Relaxed structures: amorphous Hf71La29 oxynitride with 13% N

A learned potential made each cell by melting and quenching, and DFT then relaxed it at 0 K.

A cell of the glass, with its volume free (Hf26La10N8O55), relaxed in r2SCAN+rVV10:
99
Lattice="11.0698 0 0 0 11.0698 0 0 0 11.0698" pbc="T T T"
Hf 2.816 0.935 0.004
La 0.792 9.035 0.096
Hf 8.166 3.423 0.321
O 6.183 9.172 0.269
O 9.745 2.143 0.44
O 8.413 10.568 0.377
Hf 1.966 3.939 0.585
O 3.108 5.614 1.038
N 3.706 2.64 1.125
O 9.169 8.158 1.137
N 8.732 5.202 1.284
O 1.23 2.042 1.391
O 6.047 0.445 1.666
La 5.186 4.298 1.693
Hf 10.427 6.325 1.704
Hf 7.503 6.969 1.826
O 5.44 7.119 1.929
O 10.891 10.611 1.932
O 2.931 10.952 1.85
O 0.841 5.044 2.028
Hf 10.485 1.632 2.211
N 7.233 3.044 2.169
Hf 8.959 9.959 2.249
O 0.979 7.785 2.332
La 4.933 9.568 2.329
Hf 2.337 6.311 2.923
O 8.615 0.707 2.962
Hf 3.059 1.784 2.953
O 7.508 8.681 3.073
O 10.056 3.304 3.166
Hf 6.563 1.408 3.347
Hf 8.343 4.407 3.325
O 6.707 5.614 3.3
O 4.008 5.226 3.457
N 9.335 6.41 3.528
O 2.065 3.3 3.648
O 3.604 7.898 3.634
La 1.251 9.686 3.86
N 4.66 2.451 4.2
Hf 5.268 6.714 4.185
O 9.812 9.559 4.18
O 5.417 10.877 4.23
O 2.541 0.531 4.686
O 10.879 1.105 4.665
Hf 8.755 7.88 4.797
N 1.818 5.785 4.875
La 11.063 4.261 5.024
O 7.549 1.327 5.145
Hf 3.373 4.033 5.097
O 8.395 4.009 5.354
O 6.782 7.505 5.364
Hf 9.288 0.212 5.611
O 4.858 5.482 5.696
Hf 4.395 0.685 5.821
O 1.675 8.884 5.951
O 1.667 3.085 6.081
O 10.292 7.416 6.115
Hf 1.116 1.12 6.338
O 8.493 9.499 6.378
Hf 1.387 6.99 6.491
Hf 7.419 2.766 6.609
O 4.534 9.976 6.771
O 5.639 1.801 7.028
N 10.823 10.708 7.039
La 6.413 8.931 7.246
O 2.854 0.788 7.263
O 8.838 1.594 7.276
O 3.586 3.905 7.275
O 0.583 5.21 7.416
O 3.162 7.109 7.51
Hf 4.544 5.696 7.679
Hf 10.102 8.855 7.657
O 6.561 4.375 7.827
O 0.405 2.136 8.023
La 2.64 9.637 8.153
Hf 1.73 3.576 8.284
O 0.609 7.772 8.393
O 5.864 7.007 8.525
O 8.653 7.437 8.662
O 7.235 10.079 9.119
La 5.048 2.818 9.216
Hf 7.412 5.688 9.206
Hf 10.79 5.835 9.222
La 9.994 0.901 9.331
O 9.109 4.668 9.448
O 4.135 5.076 9.537
O 9.968 9.546 9.596
O 2.663 2.567 9.819
N 0.956 4.509 9.988
O 7.253 1.885 10.143
O 1.333 11.068 10.069
O 4.56 0.483 10.157
Hf 8.178 8.742 10.349
O 2.984 8.729 10.389
O 6.527 4.427 10.602
La 4.52 7.134 10.724
Hf 6.492 0.106 10.765
O 7.225 6.938 10.846
O 10.91 6.915 10.88

A cell of the glass, with its volume free (Hf26La11N9O55), relaxed in r2SCAN+rVV10:
101
Lattice="11.1363 0 0 0 11.1363 0 0 0 11.1363" pbc="T T T"
Hf 10.636 1.449 0.034
N 4.187 3.346 0.094
O 0.759 3.088 0.217
O 1.938 5.8 0.227
La 7.019 10.593 0.208
O 4.565 7.329 0.306
O 8.696 5.239 0.6
O 6.129 1.687 0.838
Hf 3.861 5.321 0.761
Hf 7.388 6.856 0.871
N 2.816 1.074 0.973
La 10.472 8.95 0.977
O 0.201 0.079 1.344
O 9.465 2.361 1.342
O 4.394 10.171 1.303
O 6.475 8.62 1.523
N 2.018 8.891 1.489
O 5.997 5.532 1.706
La 0.051 4.488 1.895
Hf 4.39 2.111 1.954
O 8.609 10.372 1.956
O 11.08 6.911 2.083
La 7.646 3.554 2.16
Hf 4.536 8.382 2.177
O 8.567 7.667 2.414
Hf 2.283 10.82 2.375
O 3.349 3.864 2.497
O 3.511 6.581 2.589
Hf 1.73 7.537 3.009
La 9.996 0.85 3.377
O 0.266 2.774 3.404
O 9.211 5.087 3.443
Hf 7.478 9.291 3.352
O 5.697 2.969 3.489
O 3.639 0.933 3.558
O 6.055 10.786 3.628
Hf 9.838 6.918 3.807
O 1.148 5.561 3.895
O 0.055 8.563 3.942
N 2.964 9.297 3.866
O 1.114 0.19 4.017
La 4.748 5.074 4.043
O 8.475 2.527 4.119
N 5.641 8.201 4.079
La 2.051 2.518 4.509
O 8.408 10.634 4.624
Hf 4.585 10.107 4.814
O 8.248 8.034 5.007
La 6.832 1.423 5.183
Hf 1.225 9.663 5.177
O 6.607 5.545 5.406
O 1.96 7.509 5.519
O 10.328 6.337 5.721
La 8.791 4.403 5.848
O 3.064 4.496 5.915
Hf 1.043 5.651 5.88
Hf 6.318 7.454 5.913
O 10.704 10.351 5.996
Hf 8.936 9.504 6.324
N 4.902 0.404 6.503
O 0.156 3.873 6.463
N 4.86 8.921 6.564
O 1.842 1.519 6.758
O 7.803 2.651 6.995
Hf 3.148 7.99 7.113
O 2.104 9.713 7.066
O 7.825 10.967 7.2
O 4.774 6.48 7.428
O 10.193 1.189 7.56
Hf 3.671 1.545 7.582
O 7.26 8.367 7.587
O 1.882 6.114 7.845
Hf 0.438 2.543 7.931
Hf 3.627 4.749 7.918
N 9.941 8.621 7.862
Hf 6.027 10.278 7.889
O 4.858 3.134 8.058
O 8.555 5.572 8.079
La 0.184 10.348 8.382
Hf 8.38 1.522 8.531
O 2.262 3.373 8.659
Hf 8.776 7.48 8.898
O 3.103 7.947 9.147
N 6.517 0.688 9.251
O 10.024 3.043 9.331
O 3.749 0.988 9.458
Hf 5.145 7.224 9.488
O 0.971 1.14 9.618
O 5.438 9.277 9.605
O 7.455 3.221 9.815
Hf 8.909 4.638 9.792
O 4.119 5.473 9.754
O 10.451 6.212 9.774
Hf 1.256 6.796 9.773
Hf 5.674 2.382 10.028
O 6.94 6.475 10.011
O 9.303 0.341 10.119
O 0.772 8.69 10.125
Hf 2.471 2.362 10.623
La 3.119 9.916 10.569
O 8.548 8.319 10.766

A cell of the glass, with its volume free (Hf26La10N8O55), relaxed in r2SCAN+rVV10:
99
Lattice="11.1734 0 0 0 11.1734 0 0 0 11.1734" pbc="T T T"
O 10.46 5.945 0.032
Hf 10.753 10.115 0.045
O 3.773 0.898 0.517
La 3.497 8.494 0.623
O 9.485 3.193 0.664
O 1.93 3.257 0.815
N 10.172 0.548 1.113
O 4.994 4.233 1.076
O 1.162 9.356 1.09
La 8.329 7.307 1.22
O 7.573 0.981 1.339
La 1.44 5.421 1.259
Hf 5.662 0.09 1.363
O 9.71 9.303 1.643
Hf 3.657 2.665 1.683
La 7.303 3.429 1.934
O 3.195 6.702 1.95
O 6.039 7.24 1.884
La 0.114 2.192 2.19
O 7.088 9.91 2.343
O 4.421 9.955 2.291
O 5.328 1.777 2.541
Hf 8.827 11.009 2.608
O 8.745 5.336 2.658
Hf 4.872 5.694 2.657
Hf 0.22 8.875 2.897
O 0.516 6.856 3.021
O 2.476 1.914 3.113
O 0.289 4.326 3.29
O 3.195 4.431 3.275
Hf 5.732 8.757 3.369
O 9.206 1.625 3.547
O 9.503 7.812 3.556
O 6.152 4.477 3.657
O 1.985 9.233 3.759
Hf 10.063 5.778 3.951
O 10.458 10.338 4.037
N 4.706 7.097 4.219
La 3.019 0.016 4.543
Hf 1.841 3.48 4.547
O 0.528 1.826 4.623
La 2.434 7.055 4.587
O 5.098 10.153 4.807
O 7.016 8.395 4.871
O 8.253 10.718 4.959
Hf 9.271 8.848 5.287
Hf 9.994 0.987 5.374
La 5.767 3.204 5.581
O 3.327 2.737 5.714
O 0.247 8.095 5.656
O 10.186 4.602 5.833
O 1.486 5.186 5.768
O 9.236 6.724 5.805
Hf 5.428 7.29 6.088
Hf 6.592 10.325 6.168
O 8.522 2.244 6.272
O 6.046 1.07 6.415
O 2.075 10.55 6.55
O 6.581 5.863 6.75
Hf 11.133 6.263 6.803
O 3.683 6.74 6.835
O 8.013 8.841 6.905
O 11.054 2.119 7.026
N 10.241 10.558 7.051
O 5.346 8.967 7.201
Hf 9.572 3.466 7.328
Hf 0.785 9.353 7.283
Hf 8.152 6.779 7.642
O 5.463 3.322 7.852
La 2.855 2.932 8.009
O 1.378 7.433 7.997
N 10.046 7.719 8.039
O 6.992 10.658 8.366
Hf 6.091 1.452 8.509
O 8.404 4.892 8.472
Hf 10.943 0.823 8.584
O 10.981 5.236 8.636
Hf 8.877 9.495 8.661
N 4.163 1.103 8.795
Hf 3.196 6.706 8.844
O 3.399 4.798 9.192
O 7.455 7.96 9.186
Hf 5.567 8.999 9.237
O 9.842 2.63 9.285
O 0.796 10.147 9.307
O 1.494 1.485 9.391
O 3.487 9.443 9.52
Hf 0.009 7.129 9.685
La 5.801 4.706 9.831
N 4.879 7.159 9.835
N 9.48 11.134 9.752
Hf 2.943 0.172 9.94
N 6.985 2.376 10.149
Hf 9.388 4.501 10.314
O 9.811 8.481 10.442
O 1.878 6.99 10.511
Hf 8.725 1.501 10.856
O 5.707 10.065 10.935
O 7.751 5.254 11.17

A cell of the glass, with its volume free (Hf25La10N8O53), relaxed in r2SCAN+rVV10:
96
Lattice="10.9721 0 0 0 10.9721 0 0 0 10.9721" pbc="T T T"
La 0.017 2.884 0.03
O 6.337 1.819 0.242
Hf 5.621 5.328 0.202
La 7.836 9.259 0.47
O 5.34 10.18 0.537
O 1.447 6.634 0.679
La 3.72 8.245 0.74
O 0.552 0.803 0.761
O 6.374 7.24 0.757
O 9.275 6.987 0.979
O 1.733 9.296 1.144
O 9.337 4.267 1.209
Hf 0.084 8.1 1.264
Hf 7.923 2.707 1.388
Hf 5.001 1.052 1.484
O 6.581 4.238 1.729
N 4.484 5.73 1.995
O 9.701 9.591 2.098
La 2.225 4.923 2.17
O 4.131 2.765 2.257
Hf 10.77 0.281 2.455
Hf 9.459 5.702 2.648
O 6.73 1.444 2.732
O 1.557 2.726 2.681
N 9.511 1.908 2.822
Hf 6.021 7.196 2.78
O 6.962 9.003 2.912
O 4.054 0.212 3.059
N 10.805 7.241 3.23
Hf 5.289 4.14 3.342
O 0.109 4.627 3.439
O 7.734 6.427 3.399
O 4.428 8.228 3.562
Hf 2.963 1.755 3.847
N 0.992 0.484 4.051
Hf 0.046 2.74 4.146
La 8.899 8.572 4.295
Hf 7.996 1.688 4.383
O 7.081 3.676 4.368
O 5.489 5.921 4.501
N 3.975 3.38 4.85
La 5.374 10.208 4.8
O 9.313 5.522 4.896
N 2.321 5.878 4.949
O 8.567 10.763 4.941
Hf 0.252 6.278 5.088
Hf 3.853 7.134 5.18
O 1.559 2.422 5.531
O 9.508 2.52 5.515
Hf 7.388 5.439 5.517
O 3.811 0.819 5.651
O 6.527 1.224 5.71
O 7.357 7.445 5.959
O 3.138 8.937 5.993
Hf 2.394 4.161 6.208
O 10.704 7.796 6.303
La 1.619 10.968 6.277
Hf 5.052 2.373 6.435
O 0.376 4.541 6.369
O 5.861 4.277 6.852
N 4.737 7.041 7.076
O 6.248 9.735 7.067
Hf 9.696 3.681 7.27
O 8.352 5.058 7.308
La 8.412 10.795 7.377
O 3.47 2.985 7.595
Hf 6.611 7.896 7.81
O 10.823 10.251 7.835
O 8.556 2.04 7.888
O 2.685 5.282 7.975
Hf 3.562 8.603 7.985
Hf 4.802 5.297 8.222
O 5.61 1.651 8.421
Hf 10.672 8.239 8.356
O 3.415 10.582 8.415
O 8.529 8.196 8.552
N 1.857 8.174 8.949
O 10.905 6.353 9.067
O 1.383 1.844 9.204
O 10.047 3.885 9.172
O 6.382 6.222 9.152
O 5.189 8.804 9.266
Hf 7.349 2.224 9.484
Hf 5.216 10.865 9.49
O 7.29 10.881 9.537
Hf 3.131 2.719 9.584
Hf 1.859 6.13 9.654
O 4.711 4.031 9.881
La 8.768 5.766 9.871
La 1.332 10.581 9.986
O 3.895 6.466 10.154
O 7.304 4.035 10.33
O 10.422 8.963 10.403
O 2.073 4.149 10.636
O 3.791 1.129 10.669
O 8.855 1.792 10.848

A cell of the glass, with its volume free (Hf25La12N8O56), relaxed in r2SCAN+rVV10:
101
Lattice="11.2818 0 0 0 11.2818 0 0 0 11.2818" pbc="T T T"
Hf 9.216 8.855 0.016
Hf 6.084 10.672 0.044
O 0.061 8.487 0.173
O 4.238 0.294 0.377
O 11.082 2.671 0.409
Hf 4.33 5.001 0.622
Hf 1.769 7.013 0.636
O 7.266 9.105 0.625
N 0.069 5.693 0.669
O 9.963 10.762 0.681
N 1.348 0.07 1.147
O 4.119 3.032 1.113
Hf 1.113 4.014 1.233
N 2.54 8.873 1.195
O 8.1 2.524 1.648
O 2.611 5.46 1.741
O 6.436 0.244 1.85
O 8.752 5.472 1.774
O 5.778 5.257 1.889
Hf 0.443 9.61 1.916
O 9.366 8.093 1.954
La 6.851 7.349 2.26
La 5.805 2.592 2.547
Hf 10.474 6.455 2.462
La 8.773 0.283 2.72
O 1.656 2.668 2.683
O 0.958 7.574 2.704
Hf 8.947 3.739 2.877
O 4.906 9.012 2.871
Hf 2.39 0.765 2.954
O 11.013 4.403 2.988
Hf 2.959 8.515 3.199
O 10.577 10.131 3.533
O 4.267 0.956 3.644
O 7.484 9.644 3.617
N 1.896 10.098 3.676
Hf 5.753 10.686 3.712
N 9.704 2.148 4.109
N 7.471 3.843 4.225
Hf 0.332 2.838 4.279
O 6.979 1.021 4.375
O 9.923 6.533 4.473
O 6.63 6.888 4.592
N 1.502 1.207 4.779
O 3.588 7.433 4.827
O 4.257 4.051 4.887
La 8.911 8.632 5.083
Hf 0.433 10.759 5.211
Hf 6.043 4.839 5.29
O 5.214 10.049 5.517
Hf 8.023 2.309 5.563
Hf 5.358 8.017 5.816
O 9.72 10.686 5.831
O 0.661 3.921 5.906
La 2.742 5.724 6.03
La 3.539 2.065 6.182
La 9.995 5.501 6.583
O 5.263 6.11 6.663
O 9.539 3.015 6.831
O 0.889 9.512 6.775
N 6.447 3.562 6.862
O 7.04 8.725 6.935
O 0.405 0.811 7.143
O 3.294 0.044 7.236
O 7.531 0.992 7.209
O 9.615 7.835 7.341
O 0.972 6.259 7.411
O 4.323 8.445 7.529
O 7.873 5.847 7.742
Hf 11.259 2.687 7.797
La 5.441 10.548 7.856
O 2.101 3.208 8.031
La 9.389 11.066 8.034
Hf 1.65 10.799 8.144
O 4.889 1.764 8.259
O 3.582 5.74 8.384
Hf 6.8 2.278 8.546
Hf 5.981 5.182 8.459
Hf 7.895 7.699 8.52
La 0.141 8.061 8.846
O 11.02 4.463 8.883
Hf 1.746 5.006 9.022
O 10.287 1.717 9.293
O 6.019 7.055 9.262
Hf 3.913 7.681 9.361
O 2.399 9.285 9.357
O 11.166 10.416 9.438
O 7.509 3.891 9.481
O 8.349 9.507 9.489
O 6.682 0.646 9.928
O 1.868 0.696 9.898
O 1.841 6.866 9.886
O 5.032 4.277 10.072
O 9.173 7.118 10.148
La 3.685 2.256 10.213
O 4.802 9.531 10.156
La 9.4 4.597 10.723
O 2.246 4.113 10.764
Hf 11.259 0.766 10.923
Hf 2.794 10.337 11.139
O 3.947 6.876 11.25

A cell of the glass, with its volume free (Hf26La10N8O55), relaxed in r2SCAN+rVV10:
99
Lattice="11.1351 0 0 0 11.1351 0 0 0 11.1351" pbc="T T T"
Hf 0.187 1.214 0.146
O 8.707 4.271 0.157
O 9.84 10.558 0.498
O 7.424 1.083 0.55
Hf 1.708 4.5 0.78
O 7.551 6.866 0.786
O 10.029 7.797 0.828
Hf 8.136 8.772 0.856
O 4.628 0.794 1.019
O 3.637 3.447 1.021
Hf 3.535 7.174 0.989
O 6.304 3.447 1.051
O 1.769 8.286 1.192
O 6.232 9.348 1.19
O 0.047 5.515 1.254
Hf 9.189 5.865 1.311
O 5.029 5.908 1.457
Hf 8.202 2.695 1.559
O 10.036 1.764 1.876
N 1.252 0.475 2.035
Hf 3.08 1.611 2.047
O 2.379 5.872 2.224
Hf 4.987 4.208 2.398
O 1.487 3.282 2.528
Hf 10.149 10.609 2.526
Hf 0.597 7.192 2.596
O 4.019 8.47 2.586
O 8.656 4.435 2.792
O 8.422 9.634 2.773
La 6.095 10.86 2.843
Hf 2.308 9.734 3.011
O 0.195 9.177 3.065
O 7.338 1.889 3.171
O 9.658 6.842 3.169
O 3.727 0.141 3.28
Hf 0.203 2.005 3.541
O 3.873 2.851 3.537
Hf 2.357 4.567 4.038
N 4.232 5.427 4.117
O 2.057 7.881 4.07
O 0.656 5.719 4.171
O 10.089 0.487 4.28
Hf 9.893 5.127 4.333
Hf 4.693 7.612 4.543
N 5.935 9.26 4.744
N 10.453 3.271 4.835
O 1.616 2.001 4.924
La 8.171 8.097 4.894
O 2.052 10.317 4.919
La 8.244 2.087 5.276
La 3.664 1.104 5.552
N 6.209 6.565 5.706
O 6.411 3.86 5.789
O 2.499 4.361 6.003
Hf 1.764 8.642 5.997
N 6.317 0.918 6.12
Hf 4.645 4.835 6.084
N 9.255 5.882 6.096
O 10.917 8.169 6.076
O 3.719 7.977 6.237
Hf 0.623 2.877 6.534
O 8.092 9.663 6.518
Hf 6.097 10.05 6.639
Hf 7.468 5.342 6.829
La 10.297 10.594 6.774
O 10.239 1.805 7.137
O 4.393 2.957 7.051
Hf 11.049 6.496 7.347
O 4.111 10.818 7.314
O 1.298 10.034 7.473
O 7.93 3.212 7.573
O 1.959 1.785 7.666
Hf 6.18 2.212 7.709
O 1.792 7.246 7.678
O 0.333 4.485 7.762
O 4.414 5.65 8.009
O 5.513 8.692 8.156
Hf 3.816 7.61 8.352
Hf 2.585 0.019 8.64
O 7.733 5.592 8.768
La 3.09 3.585 8.914
O 9.883 10.356 8.929
La 9.539 3.846 9.115
O 10.419 6.966 9.051
N 6.621 0.818 9.206
O 3.027 9.24 9.424
O 5.5 3.45 9.489
O 3.85 1.324 9.704
Hf 8.472 0.173 9.976
La 0.267 8.825 10.145
O 9.693 1.814 10.233
O 7.708 9.439 10.205
La 5.326 9.823 10.23
O 1.184 11.123 10.168
La 6.171 5.589 10.387
O 4.621 7.46 10.397
O 2.653 5.682 10.658
Hf 5.628 1.899 10.774
O 1.115 2.94 10.76
